Relaxed surfaces of C9Sc7Ta4WF6Na (Cm)

Miller indices refer to the conventional cell with roughly a = 5.5 Å, b = 9.5 Å, c = 13.7 Å, beta = 90.1°. A slab's termination, or an adsorbate's site, needn't be the most stable one. Unless it was free, the lattice is the bulk crystal's, which may come from another functional.

A (001) slab (18 C, 12 F, 2 Na, 14 Sc, 8 Ta and 2 W atoms), relaxed in r2SCAN with the first 24 atoms held:
56
Lattice="5.49 0 0 -0.0028 9.5073 0 0 0 27.0213" pbc="T T F"
C 1.844 0.045 11.65
C 4.607 1.619 11.65
C 4.587 4.799 11.65
C 1.86 6.373 11.65
C 1.842 3.191 11.657
C 4.585 7.945 11.657
Ta 3.677 0.037 12.928
W 0.93 1.611 12.868
Ta 3.682 3.202 12.928
Ta 0.931 4.79 12.928
W 3.673 6.365 12.868
Ta 0.936 7.956 12.928
C 0.009 0.016 14.259
C 2.808 1.618 14.261
C 5.487 3.241 14.261
C 2.753 4.769 14.259
C 0.062 6.372 14.261
C 2.74 7.995 14.261
Ta 3.684 0.04 15.739
Sc 0.939 1.627 15.652
Ta 3.681 3.21 15.739
Ta 0.938 4.793 15.739
Sc 3.682 6.38 15.652
Ta 0.935 7.963 15.739
Na 1.847 3.188 7.54
Na 4.589 7.955 7.538
F 0.98 1.696 9.076
F 3.586 3.202 9.055
F 0.981 4.705 9.053
F 3.722 6.449 9.075
F 0.841 7.956 9.054
F 3.723 9.463 9.055
Sc 0.02 0.036 10.42
Sc 2.775 1.613 10.42
Sc 0.007 3.211 10.42
Sc 2.764 4.79 10.419
Sc 0.029 6.367 10.42
Sc 2.75 7.965 10.42
C 4.542 1.625 16.972
C 1.881 3.258 16.972
C 4.626 4.746 16.972
C 1.795 6.378 16.972
C 4.624 8.011 16.972
C 1.879 9.499 16.972
Sc 0.031 0.055 18.271
Sc 2.752 1.624 18.272
Sc 0.03 3.195 18.271
Sc 2.775 4.808 18.271
Sc 0.006 6.378 18.272
Sc 2.773 7.95 18.271
F 3.684 0.041 19.437
F 3.683 3.21 19.437
F 0.939 4.794 19.437
F 0.936 7.964 19.437
F 0.939 1.626 19.453
F 3.681 6.379 19.452
